Relaxed structures from a DFT study of Ag on Mo's site in free-standing monolayer 2H-MoS2

They can include metastable forms and reference structures, such as a clean host or a free molecule. Learned potentials proposed many of the starting structures, and made any amorphous part.

A slab (AgMo35S72, charge -2, net moment 1 μB), relaxed in HSE06:
108
Lattice="18.902 0 0 -9.451 16.3696 0 0 0 19" pbc="T T F"
S -0.014 2.029 7.895
S -1.589 4.624 7.938
S 1.581 4.62 7.942
S -3.154 7.295 7.948
S -0.002 7.311 7.946
S 3.15 7.295 7.948
S -4.71 9.991 7.948
S -1.57 10.007 7.947
S 1.569 10.009 7.947
S 4.709 9.995 7.949
S -6.244 12.682 7.938
S -3.122 12.713 7.946
S 0.001 12.724 7.947
S 3.126 12.718 7.948
S 6.252 12.692 7.949
S -7.708 15.345 7.899
S -4.661 15.429 7.942
S 1.56 15.45 7.949
S 4.666 15.437 7.949
S 7.747 15.386 7.946
S -1.559 15.45 7.948
S 3.134 1.809 7.978
S 6.302 1.817 7.953
S 9.451 1.817 7.954
S 12.599 1.815 7.955
S 15.764 1.799 7.976
S 4.724 4.549 7.953
S 7.876 4.546 7.954
S 11.026 4.546 7.955
S 14.175 4.546 7.956
S 6.299 7.276 7.954
S 9.45 7.274 7.955
S 12.6 7.274 7.954
S 7.871 10.001 7.955
S 11.026 10.001 7.956
S 9.441 12.746 7.974
Ag 0.326 0.194 9.501
Mo 4.726 2.728 9.499
Mo 7.876 2.727 9.499
Mo 11.024 2.727 9.501
Mo 14.173 2.725 9.501
Mo -1.605 2.846 9.501
Mo 1.576 2.84 9.499
Mo -3.16 5.493 9.5
Mo -0.003 5.514 9.5
Mo 3.156 5.49 9.499
Mo 6.3 5.457 9.5
Mo 9.45 5.455 9.5
Mo 12.601 5.457 9.501
Mo -4.723 8.186 9.5
Mo -1.576 8.203 9.5
Mo 1.573 8.203 9.5
Mo 4.72 8.187 9.5
Mo 7.874 8.182 9.501
Mo 11.027 8.182 9.501
Mo -6.274 10.887 9.5
Mo -3.136 10.904 9.5
Mo -0.001 10.913 9.5
Mo 3.135 10.906 9.501
Mo 6.272 10.888 9.502
Mo 9.446 10.909 9.501
Mo -7.794 13.554 9.5
Mo -4.679 13.611 9.499
Mo -1.561 13.631 9.5
Mo 1.561 13.631 9.501
Mo 4.682 13.616 9.502
Mo 7.801 13.601 9.502
Mo -6.206 16.314 9.499
Mo 6.231 16.317 9.502
Mo -3.119 16.358 9.499
Mo -0.001 16.363 9.5
Mo 3.115 16.357 9.502
S 3.134 1.809 11.02
S 6.301 1.817 11.045
S 9.45 1.817 11.046
S 12.598 1.816 11.048
S 15.764 1.801 11.027
S 4.724 4.548 11.045
S 7.875 4.546 11.046
S 11.026 4.546 11.046
S 14.176 4.547 11.046
S 6.299 7.275 11.046
S 9.45 7.274 11.046
S 12.601 7.274 11.047
S 7.871 10.001 11.047
S 11.026 10.001 11.046
S 9.443 12.746 11.028
S -0.013 2.03 11.105
S -1.588 4.624 11.063
S 1.582 4.62 11.057
S -3.153 7.295 11.052
S -0.001 7.311 11.054
S 3.15 7.294 11.051
S -4.71 9.991 11.052
S -1.57 10.007 11.053
S 1.568 10.008 11.053
S 4.708 9.994 11.053
S -6.243 12.682 11.062
S -3.122 12.714 11.053
S 0 12.724 11.053
S 3.125 12.717 11.055
S 6.252 12.691 11.055
S -7.707 15.345 11.101
S -4.661 15.43 11.057
S 4.666 15.437 11.055
S 7.747 15.386 11.058
S -1.56 15.451 11.051
S 1.558 15.45 11.053

A slab (AgMo35S72, charge +2, net moment 1 μB), relaxed in HSE06:
108
Lattice="18.902 0 0 -9.451 16.3696 0 0 0 19" pbc="T T F"
S 9.448 1.825 7.949
S 12.597 1.826 7.941
S 0 1.986 7.95
S 11.023 4.549 7.945
S 14.17 4.546 7.946
S -3.158 7.285 7.949
S 6.305 7.27 7.949
S 9.451 7.271 7.945
S 12.596 7.272 7.945
S -4.721 9.993 7.948
S -1.577 10.002 7.949
S 1.567 10 7.947
S 4.712 9.986 7.943
S 7.879 9.996 7.941
S 11.022 9.999 7.946
S -0.008 12.727 7.946
S 3.118 12.713 7.935
S 6.244 12.675 7.935
S 7.667 15.339 7.856
S -7.731 15.377 7.949
S 4.649 15.44 7.935
S 1.553 15.458 7.942
S 3.137 1.811 7.999
S 6.3 1.828 7.961
S 15.774 1.813 7.955
S 4.733 4.543 7.961
S 7.878 4.548 7.951
S -1.584 4.606 7.955
S 1.589 4.595 7.964
S -0.001 7.294 7.951
S 3.154 7.281 7.953
S -6.254 12.695 7.954
S -3.134 12.721 7.951
S 9.457 12.754 7.954
S -4.677 15.448 7.964
S -1.569 15.461 7.952
Mo 6.325 0.005 9.511
Mo 9.449 0.004 9.499
Mo 12.569 0.003 9.491
Mo 4.731 2.732 9.52
Mo 7.88 2.733 9.504
Mo 11.026 2.732 9.495
Mo 14.176 2.724 9.492
Mo -1.57 2.81 9.51
Mo 1.571 2.813 9.539
Mo 0.001 5.495 9.512
Mo 3.167 5.475 9.511
Mo 6.307 5.458 9.504
Mo 9.452 5.457 9.498
Mo 12.597 5.455 9.496
Mo 15.735 5.473 9.502
Mo -1.58 8.192 9.502
Mo 1.575 8.192 9.503
Mo 4.728 8.181 9.499
Mo 7.878 8.183 9.496
Mo 11.023 8.182 9.496
Mo 14.169 8.181 9.499
Mo -3.147 10.906 9.502
Mo -0.004 10.911 9.499
Mo 3.139 10.905 9.495
Mo 6.287 10.884 9.492
Mo 9.447 10.916 9.492
Mo 12.607 10.89 9.501
Mo -7.803 13.605 9.509
Mo -4.692 13.623 9.511
Mo -1.569 13.638 9.503
Mo 1.562 13.635 9.495
Mo 4.682 13.616 9.484
Mo 7.793 13.62 9.469
Mo -6.23 16.324 9.538
Mo 6.241 16.308 9.47
Ag 0.151 0.088 9.622
S 12.6 1.823 11.044
S 15.763 1.797 11.025
S 11.025 4.548 11.047
S 14.165 4.54 11.047
S 9.451 7.274 11.047
S 12.593 7.271 11.048
S 4.716 9.993 11.048
S 7.878 10 11.044
S 11.014 9.998 11.046
S 3.127 12.719 11.047
S 6.254 12.69 11.031
S 9.438 12.753 11.024
S 4.665 15.441 11.031
S 1.561 15.457 11.047
S 3.154 1.821 11.07
S 6.316 1.828 11.063
S 9.457 1.825 11.05
S -0.003 2.049 11.144
S -1.595 4.612 11.062
S 1.594 4.624 11.075
S 4.741 4.556 11.063
S 7.885 4.552 11.053
S -3.162 7.286 11.052
S -0.003 7.304 11.06
S 3.158 7.292 11.056
S 6.309 7.278 11.05
S -4.722 9.988 11.052
S -1.575 10.004 11.054
S 1.571 10.006 11.052
S -6.255 12.682 11.062
S -3.127 12.715 11.06
S 0 12.727 11.051
S -7.679 15.343 11.144
S -4.65 15.437 11.075
S 7.706 15.362 11.068
S -1.557 15.458 11.056

A slab (AgMo35S72, charge +1), relaxed in HSE06:
108
Lattice="18.902 0 0 -9.451 16.3696 0 0 0 19" pbc="T T F"
S 0 2.099 7.888
S -7.633 15.319 7.887
S 7.619 15.312 7.87
S 3.133 1.809 8.017
S 6.302 1.826 8.01
S 9.448 1.824 8.015
S 12.592 1.826 8.005
S 15.762 1.812 8.002
S 4.732 4.545 8.01
S 7.877 4.547 8.015
S 11.02 4.548 8.014
S 14.165 4.548 8.006
S -1.6 4.627 8.002
S 1.597 4.623 8.005
S -3.16 7.294 8.008
S -0.002 7.308 8.003
S 3.155 7.292 8.008
S 6.303 7.27 8.015
S 9.449 7.269 8.013
S 12.594 7.271 8.014
S -4.714 9.986 8.007
S -1.573 10.005 8.01
S 1.568 10.004 8.01
S 4.709 9.985 8.006
S 7.877 9.992 8.005
S 11.021 9.993 8.006
S -6.243 12.67 8.001
S -3.123 12.714 8.003
S -0.003 12.725 8.01
S 3.117 12.713 8
S 6.238 12.667 7.996
S 9.45 12.743 8.001
S -4.648 15.44 8.005
S 4.639 15.438 7.996
S -1.558 15.456 8.008
S 1.551 15.455 8.006
Ag 9.446 16.366 9.159
Mo 14.18 2.723 9.548
Mo -1.553 2.802 9.533
Mo 1.548 2.803 9.546
Mo 9.449 10.919 9.548
Mo -7.801 13.624 9.531
Mo 4.68 13.615 9.547
Mo 7.796 13.624 9.526
Mo -6.249 16.308 9.545
Mo 6.245 16.309 9.527
Mo 6.332 0.002 9.557
Mo 9.449 0.001 9.562
Mo 12.566 0.002 9.552
Mo 4.717 2.723 9.557
Mo 7.874 2.731 9.564
Mo 11.024 2.731 9.561
Mo -0.002 5.505 9.553
Mo 3.168 5.482 9.557
Mo 6.302 5.453 9.564
Mo 9.449 5.455 9.565
Mo 12.596 5.453 9.562
Mo 15.731 5.482 9.554
Mo -1.578 8.195 9.561
Mo 1.574 8.195 9.562
Mo 4.726 8.182 9.562
Mo 7.877 8.181 9.561
Mo 11.021 8.181 9.561
Mo 14.172 8.182 9.563
Mo -3.143 10.905 9.561
Mo -0.002 10.912 9.563
Mo 3.139 10.905 9.56
Mo 6.285 10.881 9.552
Mo 12.613 10.882 9.554
Mo -4.684 13.615 9.553
Mo -1.567 13.635 9.561
Mo 1.563 13.635 9.56
S 3.114 1.798 11.08
S 6.294 1.822 11.11
S 9.45 1.823 11.112
S 12.606 1.822 11.104
S 15.785 1.795 11.066
S -0.002 2.023 11.13
S 4.725 4.539 11.11
S 7.876 4.547 11.115
S 11.023 4.546 11.113
S 14.173 4.536 11.105
S -1.593 4.598 11.092
S 1.589 4.605 11.096
S -3.158 7.285 11.113
S -0.002 7.298 11.115
S 3.154 7.287 11.113
S 6.304 7.272 11.112
S 9.449 7.273 11.113
S 12.594 7.271 11.111
S -4.721 9.992 11.112
S -1.574 10.004 11.115
S 1.571 10.005 11.114
S 4.716 9.993 11.111
S 7.881 10.006 11.104
S 11.015 10.006 11.105
S -6.265 12.691 11.091
S -3.132 12.718 11.114
S -0.001 12.727 11.114
S 3.129 12.719 11.111
S 6.261 12.691 11.086
S 9.448 12.772 11.065
S -7.7 15.357 11.129
S -4.669 15.443 11.096
S 4.67 15.445 11.087
S 7.706 15.362 11.11
S -1.563 15.457 11.113
S 1.562 15.457 11.111

A slab (AgMo35S72, net moment 1 μB), relaxed in HSE06:
108
Lattice="18.902 0 0 -9.451 16.3696 0 0 0 19" pbc="T T F"
S 4.715 9.99 7.85
S 7.874 9.983 7.85
S 11.028 9.983 7.85
S -7.738 15.365 7.841
S 7.736 15.363 7.838
S 3.09 1.8 7.92
S 6.283 1.817 7.872
S 9.451 1.817 7.866
S 12.619 1.817 7.872
S 15.812 1.8 7.918
S 0 2.073 7.857
S 4.72 4.529 7.871
S 7.873 4.535 7.861
S 11.029 4.535 7.861
S 14.182 4.53 7.871
S -1.589 4.614 7.894
S 1.589 4.614 7.895
S -3.154 7.291 7.858
S 0 7.309 7.859
S 3.154 7.291 7.858
S 6.299 7.259 7.856
S 9.451 7.257 7.852
S 12.603 7.259 7.856
S -4.715 9.991 7.85
S -1.572 10.011 7.854
S 1.572 10.011 7.854
S -6.262 12.685 7.856
S -3.133 12.722 7.854
S 0 12.732 7.856
S 3.133 12.722 7.854
S 6.262 12.684 7.855
S 9.451 12.723 7.862
S -4.686 15.445 7.875
S 4.685 15.445 7.874
S -1.568 15.458 7.863
S 1.568 15.458 7.863
Mo 4.709 2.717 9.429
Mo 7.872 2.723 9.414
Mo 11.03 2.722 9.413
Mo 14.193 2.717 9.428
Mo 6.3 5.445 9.41
Mo 9.451 5.444 9.406
Mo 12.602 5.445 9.41
Mo -3.172 5.495 9.421
Mo 0 5.529 9.431
Mo 3.172 5.495 9.421
Mo -1.576 8.206 9.41
Mo 1.576 8.206 9.41
Mo 4.728 8.185 9.404
Mo 7.877 8.168 9.4
Mo 11.025 8.168 9.4
Mo 14.174 8.185 9.404
Mo -3.144 10.908 9.405
Mo 0 10.918 9.406
Mo 3.143 10.908 9.405
Mo 6.285 10.878 9.402
Mo 9.451 10.89 9.397
Mo 12.617 10.878 9.402
Mo -7.828 13.579 9.402
Mo -4.695 13.615 9.41
Mo -1.568 13.635 9.409
Mo 1.568 13.635 9.409
Mo 4.695 13.614 9.409
Mo 7.827 13.579 9.401
Mo -6.276 16.29 9.429
Mo 6.276 16.289 9.426
Mo -3.129 16.366 9.419
Mo 0 16.367 9.412
Mo 3.129 16.365 9.419
Mo -1.541 2.828 9.466
Mo 1.541 2.829 9.467
Ag 0.001 0.188 9.749
S 9.451 7.263 10.95
S 7.877 9.982 10.948
S 11.025 9.982 10.948
S 9.451 12.71 10.936
S 3.123 1.797 10.969
S 6.298 1.816 10.968
S 9.451 1.817 10.96
S 12.604 1.816 10.967
S 15.78 1.796 10.968
S 4.731 4.544 10.968
S 7.878 4.541 10.958
S 11.024 4.541 10.958
S 14.171 4.543 10.967
S -1.605 4.661 10.981
S 1.605 4.662 10.982
S -3.161 7.307 10.964
S 0 7.331 10.974
S 3.161 7.308 10.964
S 6.304 7.268 10.952
S 12.598 7.267 10.952
S -4.717 9.991 10.956
S -1.574 10.016 10.959
S 1.573 10.016 10.959
S 4.717 9.991 10.956
S -6.264 12.675 10.956
S -3.132 12.716 10.962
S 0 12.729 10.96
S 3.132 12.716 10.961
S 6.264 12.675 10.955
S -7.707 15.328 11.039
S 7.709 15.329 11.036
S -4.671 15.431 10.966
S 4.672 15.431 10.964
S -1.562 15.452 10.964
S 1.562 15.452 10.964
S 0 2.213 11.162

A slab (AgMo35S72, charge -1), relaxed in HSE06:
108
Lattice="18.902 0 0 -9.451 16.3696 0 0 0 19" pbc="T T F"
S -7.481 15.233 7.816
S -0.043 1.977 8.023
S -6.204 12.641 8.038
S -3.09 12.697 8.045
S -4.597 15.422 8.037
S 7.717 15.419 8.024
S 3.102 1.801 8.056
S 6.296 1.825 8.053
S 9.443 1.825 8.074
S 12.576 1.832 8.083
S 15.708 1.844 8.092
S 4.713 4.545 8.056
S -1.61 4.585 8.078
S 1.566 4.602 8.058
S 7.866 4.553 8.067
S 11.011 4.556 8.077
S 14.153 4.562 8.084
S -3.154 7.282 8.07
S -0.006 7.29 8.067
S 3.145 7.289 8.062
S 6.294 7.279 8.064
S 9.442 7.281 8.067
S 12.591 7.279 8.074
S -4.697 9.974 8.059
S -1.558 9.993 8.066
S 1.575 10.004 8.066
S 4.711 10.001 8.062
S 7.872 10.016 8.057
S 11.018 10.005 8.054
S 0.017 12.722 8.066
S 3.134 12.73 8.067
S 6.249 12.713 8.059
S 9.443 12.783 8.057
S -1.535 15.45 8.058
S 1.567 15.459 8.07
S 4.673 15.471 8.077
Ag -9.185 16.214 9.321
Mo -7.758 13.619 9.545
Mo -6.221 16.278 9.544
Mo 9.454 0 9.62
Mo 12.563 0.002 9.628
Mo 15.671 0.032 9.636
Mo 4.7 2.716 9.592
Mo 7.86 2.733 9.612
Mo 11.003 2.74 9.627
Mo 14.142 2.748 9.637
Mo 1.499 2.79 9.601
Mo 17.258 2.78 9.636
Mo -0.011 5.488 9.619
Mo 3.15 5.474 9.606
Mo 6.288 5.456 9.609
Mo 9.435 5.466 9.618
Mo 12.58 5.47 9.627
Mo 15.731 5.487 9.628
Mo -4.724 8.182 9.62
Mo -1.575 8.19 9.622
Mo 1.572 8.192 9.617
Mo 4.72 8.188 9.612
Mo 7.869 8.196 9.609
Mo 11.014 8.196 9.613
Mo -6.272 10.871 9.599
Mo -3.126 10.898 9.612
Mo 0.008 10.908 9.619
Mo 3.142 10.912 9.617
Mo 6.285 10.905 9.606
Mo 9.449 10.942 9.592
Mo -4.648 13.597 9.587
Mo -1.55 13.628 9.612
Mo 1.57 13.639 9.622
Mo 4.692 13.635 9.619
Mo 7.785 13.677 9.601
Mo -3.099 16.366 9.599
S 3.095 1.763 11.093
S 6.276 1.82 11.149
S 4.709 4.528 11.148
S 7.883 10.027 11.149
S 11.013 10.025 11.149
S -6.24 12.682 11.12
S 9.472 12.808 11.095
S -4.651 15.432 11.12
S 9.429 1.825 11.167
S 12.569 1.828 11.179
S 15.715 1.84 11.184
S -0.022 1.951 11.168
S -1.602 4.592 11.177
S 1.576 4.585 11.157
S 7.857 4.552 11.161
S 11.003 4.56 11.173
S 14.153 4.57 11.179
S -3.155 7.29 11.178
S -0.001 7.29 11.172
S 3.15 7.281 11.161
S 6.295 7.278 11.156
S 9.438 7.289 11.161
S 12.585 7.291 11.167
S -4.709 9.991 11.164
S -1.564 10 11.17
S 1.577 10.002 11.17
S 4.721 10.001 11.161
S -3.113 12.71 11.163
S 0.008 12.723 11.17
S 3.137 12.725 11.172
S 6.268 12.713 11.157
S -7.608 15.307 11.184
S 7.749 15.414 11.169
S -1.556 15.452 11.164
S 1.559 15.456 11.177
S 4.671 15.461 11.177

A slab (AgMo35S72, charge -1, net moment 2 μB), relaxed in HSE06:
108
Lattice="18.902 0 0 -9.451 16.3696 0 0 0 19" pbc="T T F"
S 0.033 2.128 7.862
S 7.623 15.274 7.865
S -7.716 15.365 7.927
S 3.147 1.811 8.011
S 6.306 1.821 8.001
S 9.455 1.817 8.001
S 12.609 1.814 7.988
S 15.796 1.791 7.99
S 7.882 4.545 8.004
S 11.03 4.542 7.999
S 14.182 4.539 7.989
S -1.585 4.634 7.984
S 4.736 4.553 8.002
S 1.608 4.65 7.982
S -3.155 7.299 7.993
S 0 7.319 7.99
S 3.156 7.303 7.998
S 6.304 7.271 8.008
S 9.454 7.268 8.005
S 12.602 7.269 8.002
S -4.719 9.996 7.999
S -1.578 10.012 7.998
S 1.562 10.008 7.999
S 4.702 9.982 7.999
S 7.874 9.989 8.004
S 11.025 9.994 8.003
S 6.226 12.648 7.983
S -6.268 12.697 8.004
S -3.137 12.721 7.998
S -0.011 12.726 7.998
S 3.11 12.706 7.99
S 9.454 12.735 8.013
S -4.681 15.445 8.003
S 1.55 15.448 7.993
S 4.643 15.42 7.984
S -1.568 15.454 7.998
Ag 18.774 0.073 9.276
Mo 4.729 2.731 9.547
Mo 7.883 2.727 9.55
Mo 11.037 2.723 9.543
Mo 14.201 2.711 9.526
Mo -1.516 2.809 9.507
Mo 1.594 2.846 9.524
Mo 12.609 5.446 9.543
Mo -3.161 5.485 9.536
Mo 0.007 5.519 9.537
Mo 3.171 5.502 9.548
Mo -4.725 8.185 9.548
Mo -1.578 8.203 9.547
Mo -6.288 10.889 9.549
Mo 6.27 10.869 9.549
Mo 9.448 10.905 9.548
Mo 1.556 13.631 9.547
Mo 4.672 13.6 9.538
Mo 7.78 13.563 9.526
Mo -6.254 16.334 9.549
Mo 6.257 16.274 9.509
Mo -3.126 16.367 9.548
Mo -0.002 16.365 9.548
Mo 3.117 16.36 9.536
Mo 9.458 5.45 9.55
Mo 6.308 5.454 9.553
Mo 1.572 8.203 9.551
Mo 4.722 8.184 9.555
Mo 7.879 8.176 9.554
Mo 11.029 8.176 9.551
Mo -3.146 10.909 9.551
Mo -0.008 10.915 9.552
Mo 3.13 10.902 9.551
Mo -7.824 13.615 9.55
Mo -4.697 13.622 9.551
Mo -1.573 13.636 9.551
S 15.817 1.778 11.031
S 3.127 1.814 11.068
S 6.302 1.821 11.096
S 9.461 1.818 11.094
S 12.625 1.814 11.082
S 0.021 2.036 11.107
S 4.73 4.548 11.097
S 7.884 4.542 11.099
S 11.037 4.538 11.093
S 14.19 4.524 11.082
S -1.581 4.6 11.071
S 1.594 4.626 11.093
S -3.153 7.286 11.096
S -0.004 7.307 11.101
S 3.151 7.297 11.106
S 6.305 7.27 11.101
S 9.457 7.266 11.099
S 12.605 7.263 11.094
S -4.72 9.994 11.101
S -1.579 10.008 11.103
S 1.562 10.008 11.105
S 4.705 9.988 11.106
S 7.875 9.995 11.098
S 11.023 9.997 11.097
S -6.273 12.7 11.095
S -3.138 12.722 11.105
S -0.008 12.728 11.103
S 3.119 12.716 11.102
S 6.239 12.672 11.094
S 9.441 12.751 11.069
S 7.695 15.33 11.108
S -7.736 15.377 11.138
S -4.686 15.448 11.094
S 4.674 15.435 11.072
S -1.567 15.456 11.1
S 1.562 15.454 11.095

A slab (AgMo35S72, charge +2, net moment 1 μB), relaxed in rev-vdW-DF2:
108
Lattice="19.0201 0 0 -9.5101 16.4719 0 0 0 19" pbc="T T F"
S 6.346 1.84 7.933
S 9.511 1.838 7.927
S 12.677 1.838 7.923
S 15.866 1.825 7.937
S 0.001 1.997 7.906
S -1.595 4.626 7.933
S 1.602 4.621 7.936
S 4.767 4.576 7.933
S 7.93 4.579 7.929
S 11.093 4.578 7.926
S 14.258 4.575 7.926
S -3.176 7.33 7.927
S 0 7.338 7.928
S 3.176 7.328 7.93
S 6.347 7.318 7.928
S 9.511 7.318 7.926
S 12.675 7.318 7.925
S -4.75 10.056 7.926
S -1.585 10.066 7.928
S 1.581 10.065 7.927
S 4.746 10.052 7.925
S 7.93 10.059 7.923
S 11.091 10.06 7.925
S -6.301 12.777 7.932
S -3.155 12.803 7.927
S -0.003 12.808 7.927
S 3.148 12.799 7.92
S 6.299 12.763 7.925
S 9.514 12.828 7.934
S -7.776 15.472 7.902
S -4.707 15.548 7.935
S 4.694 15.546 7.926
S 7.743 15.451 7.854
S -1.576 15.559 7.929
S 1.569 15.556 7.924
S 3.165 1.827 7.957
Mo 6.364 0.01 9.504
Mo 9.51 0.006 9.499
Mo 12.651 0.008 9.495
Mo 4.763 2.75 9.509
Mo 14.267 2.743 9.496
Mo -1.583 2.809 9.507
Mo 1.585 2.812 9.519
Mo 7.931 2.751 9.501
Mo 11.095 2.751 9.497
Mo 0.002 5.523 9.506
Mo 3.191 5.507 9.505
Mo 6.348 5.493 9.501
Mo 9.513 5.492 9.498
Mo 12.677 5.491 9.497
Mo 15.832 5.506 9.5
Mo -1.588 8.241 9.5
Mo 1.586 8.241 9.501
Mo 4.761 8.233 9.499
Mo 7.93 8.234 9.497
Mo 11.093 8.233 9.497
Mo 14.259 8.232 9.498
Mo -3.167 10.976 9.5
Mo -0.002 10.98 9.499
Mo 3.164 10.976 9.497
Mo 6.333 10.952 9.496
Mo 9.509 10.984 9.495
Mo 12.684 10.958 9.499
Mo -7.869 13.697 9.504
Mo -4.726 13.713 9.504
Mo -1.58 13.725 9.501
Mo 1.577 13.724 9.497
Mo 4.722 13.708 9.491
Mo 7.865 13.714 9.482
Mo -6.281 16.439 9.518
Mo 6.299 16.426 9.486
Ag 0.141 0.081 9.573
S 3.175 1.833 11.076
S 6.354 1.841 11.077
S 9.515 1.837 11.07
S 12.678 1.837 11.069
S 15.859 1.817 11.055
S -0.003 2.037 11.146
S -1.602 4.632 11.075
S 1.604 4.636 11.083
S 4.771 4.582 11.077
S 7.934 4.58 11.072
S 11.094 4.578 11.069
S 14.255 4.573 11.069
S -3.179 7.331 11.071
S -0.001 7.343 11.077
S 3.178 7.334 11.074
S 6.349 7.322 11.071
S 9.512 7.319 11.069
S 12.674 7.317 11.069
S -4.751 10.054 11.071
S -1.585 10.067 11.071
S 1.583 10.068 11.071
S 4.748 10.056 11.07
S 7.93 10.061 11.068
S 11.088 10.06 11.068
S -6.301 12.769 11.074
S -3.152 12.8 11.076
S 0 12.809 11.07
S 3.153 12.802 11.07
S 6.305 12.772 11.056
S 9.503 12.827 11.052
S -7.75 15.453 11.141
S -4.693 15.543 11.082
S 4.701 15.545 11.057
S 7.76 15.462 11.112
S -1.57 15.557 11.073
S 1.573 15.556 11.07

A slab (AgMo35S72, charge +1), relaxed in rev-vdW-DF2:
108
Lattice="19.0201 0 0 -9.5101 16.4719 0 0 0 19" pbc="T T F"
S 3.143 1.814 7.904
S 6.336 1.835 7.875
S 9.51 1.835 7.87
S 12.685 1.835 7.875
S 15.879 1.814 7.907
S 0.002 2.007 7.861
S -1.6 4.617 7.893
S 1.602 4.62 7.892
S 4.758 4.57 7.875
S 7.927 4.576 7.868
S 11.094 4.576 7.868
S 14.263 4.569 7.875
S -3.174 7.33 7.871
S 0 7.338 7.871
S 3.174 7.331 7.872
S 6.344 7.318 7.871
S 9.51 7.319 7.868
S 12.676 7.318 7.87
S -4.748 10.058 7.871
S -1.583 10.067 7.871
S 1.583 10.067 7.871
S 4.749 10.058 7.871
S 7.932 10.067 7.875
S 11.089 10.067 7.875
S -6.311 12.776 7.893
S -3.155 12.803 7.871
S 0 12.809 7.871
S 3.155 12.803 7.871
S 6.311 12.775 7.892
S 9.51 12.844 7.905
S -7.767 15.466 7.857
S -4.709 15.549 7.892
S 4.711 15.549 7.893
S 7.773 15.469 7.862
S -1.574 15.555 7.871
S 1.575 15.555 7.871
Mo 6.371 0.006 9.449
Mo 9.51 0.003 9.441
Mo 12.649 0.006 9.449
Mo 4.752 2.743 9.45
Mo 7.926 2.749 9.44
Mo 11.094 2.749 9.44
Mo 3.191 5.515 9.449
Mo 6.345 5.489 9.44
Mo 9.51 5.49 9.437
Mo 12.676 5.489 9.44
Mo 15.83 5.514 9.449
Mo -1.586 8.244 9.443
Mo 1.586 8.244 9.444
Mo 4.758 8.234 9.441
Mo 7.929 8.233 9.44
Mo 11.092 8.233 9.44
Mo 14.263 8.234 9.441
Mo -3.163 10.976 9.443
Mo 0 10.981 9.441
Mo 3.164 10.976 9.444
Mo 6.33 10.951 9.449
Mo 12.691 10.951 9.449
Mo -1.577 13.723 9.443
Mo 1.578 13.723 9.443
Mo 14.269 2.743 9.451
Mo -1.564 2.8 9.467
Mo 1.565 2.801 9.462
Mo 0.001 5.529 9.451
Mo 9.51 10.986 9.45
Mo -7.867 13.717 9.465
Mo -4.721 13.707 9.451
Mo 4.722 13.707 9.452
Mo 7.867 13.716 9.464
Mo -6.302 16.426 9.463
Mo 6.303 16.426 9.466
Ag 0.003 0 9.853
S 3.163 1.827 11.015
S 6.348 1.839 11.016
S 9.51 1.836 11.009
S 12.673 1.838 11.016
S 15.856 1.826 11.018
S -1.609 4.643 11.019
S 1.609 4.642 11.019
S 4.767 4.577 11.016
S 7.93 4.578 11.009
S 11.091 4.578 11.009
S 14.254 4.578 11.016
S -3.177 7.338 11.016
S 0 7.347 11.021
S 3.177 7.338 11.017
S 6.346 7.318 11.009
S 9.51 7.316 11.009
S 12.675 7.318 11.009
S -4.743 10.051 11.016
S -1.581 10.068 11.014
S 1.582 10.068 11.014
S 4.744 10.051 11.017
S 7.929 10.055 11.016
S 11.091 10.055 11.016
S -6.294 12.757 11.019
S -3.147 12.798 11.02
S 0 12.807 11.014
S 3.147 12.798 11.021
S 6.294 12.757 11.019
S 9.509 12.819 11.017
S -4.684 15.544 11.019
S 4.685 15.544 11.019
S -1.566 15.554 11.016
S 1.567 15.554 11.016
S 0 2.094 11.142
S -7.696 15.425 11.141
S 7.696 15.424 11.143
